Relaxed surfaces of SmPd2Ge (Pnma)

Miller indices refer to the conventional cell with roughly a = 7.5 Å, b = 7.0 Å, c = 5.7 Å. A slab's termination, or an adsorbate's site, needn't be the most stable one. Unless it was free, the lattice is the bulk crystal's, which may come from another functional.

A (101) slab (8 Ge, 16 Pd and 8 Sm atoms), relaxed in RPBE:
32
Lattice="7.1755 0 0 0 9.5543 0 0 0 23.5737" pbc="T T F"
Sm 5.382 7.651 7.947
Sm 1.794 3.089 8.199
Ge 1.794 6.161 8.35
Pd 4.007 0.793 8.41
Pd 6.757 0.793 8.41
Ge 5.382 2.909 9.103
Pd 3.955 5.063 9.179
Pd 6.808 5.063 9.179
Ge 1.794 0.317 9.447
Pd 0.381 7.819 9.903
Pd 3.207 7.819 9.903
Pd 0.375 2.537 10.704
Pd 3.212 2.537 10.704
Ge 5.382 6.762 10.756
Sm 5.382 0.345 11.023
Sm 1.794 5.463 11.41
Sm 5.382 4.091 12.163
Sm 1.794 9.21 12.55
Ge 1.794 2.792 12.818
Pd 3.963 7.017 12.87
Pd 6.8 7.017 12.87
Pd 3.968 1.735 13.671
Pd 6.795 1.735 13.671
Ge 5.382 9.237 14.126
Pd 0.367 4.491 14.395
Pd 3.22 4.491 14.395
Ge 1.794 6.646 14.47
Ge 5.382 3.393 15.224
Pd 0.419 8.761 15.164
Pd 3.169 8.761 15.164
Sm 5.382 6.466 15.375
Sm 1.794 1.904 15.626

A (101) slab with H added as an adsorbate (8 Ge, 1 H, 16 Pd and 8 Sm atoms), relaxed in RPBE with the first 17 atoms held:
33
Lattice="7.1755 0 0 0 9.5543 0 0 0 23.5737" pbc="T T F"
Sm 5.382 7.651 6.697
Sm 1.794 3.089 6.949
Ge 1.794 6.161 7.1
Pd 4.007 0.793 7.16
Pd 6.757 0.793 7.16
Ge 5.382 2.909 7.853
Pd 3.955 5.063 7.929
Pd 6.808 5.063 7.929
Ge 1.794 0.317 8.197
Pd 0.381 7.819 8.653
Pd 3.207 7.819 8.653
Pd 0.375 2.537 9.454
Pd 3.212 2.537 9.454
Ge 5.382 6.762 9.506
Sm 5.382 0.345 9.773
Sm 1.794 5.463 10.16
Sm 5.382 4.091 10.913
Sm 1.794 9.217 11.297
Ge 1.794 2.785 11.554
Pd 3.959 7.067 11.647
Pd 6.804 7.067 11.647
Pd 3.967 1.729 12.42
Pd 6.796 1.729 12.42
Ge 5.382 9.215 12.874
Pd 0.363 4.482 13.137
Pd 3.225 4.482 13.137
Ge 1.794 6.613 13.158
Ge 5.382 3.36 14.006
Pd 0.419 8.76 13.954
Pd 3.169 8.76 13.954
Sm 5.382 6.439 14.12
Sm 1.794 2.059 14.386
H 1.794 9.22 15.03

A (101) slab with H added as an adsorbate (8 Ge, 1 H, 16 Pd and 8 Sm atoms), relaxed in RPBE with the first 17 atoms held:
33
Lattice="7.1755 0 0 0 9.5543 0 0 0 23.5737" pbc="T T F"
Sm 5.382 7.651 6.697
Sm 1.794 3.089 6.949
Ge 1.794 6.161 7.1
Pd 4.007 0.793 7.16
Pd 6.757 0.793 7.16
Ge 5.382 2.909 7.853
Pd 3.955 5.063 7.929
Pd 6.808 5.063 7.929
Ge 1.794 0.317 8.197
Pd 0.381 7.819 8.653
Pd 3.207 7.819 8.653
Pd 0.375 2.537 9.454
Pd 3.212 2.537 9.454
Ge 5.382 6.762 9.506
Sm 5.382 0.345 9.773
Sm 1.794 5.463 10.16
Sm 5.382 4.091 10.913
Sm 1.794 9.215 11.3
Ge 1.794 2.8 11.556
Pd 3.961 7.027 11.607
Pd 6.801 7.027 11.607
Pd 3.961 1.73 12.371
Pd 6.801 1.73 12.37
Ge 5.381 9.259 12.88
Pd 0.362 4.475 13.19
Pd 3.222 4.473 13.19
Ge 1.794 6.628 13.211
Pd 0.42 8.763 13.903
Pd 3.166 8.764 13.904
Ge 5.381 3.295 13.981
Sm 5.379 6.491 14.083
Sm 1.792 1.932 14.368
H 5.383 2.713 15.46
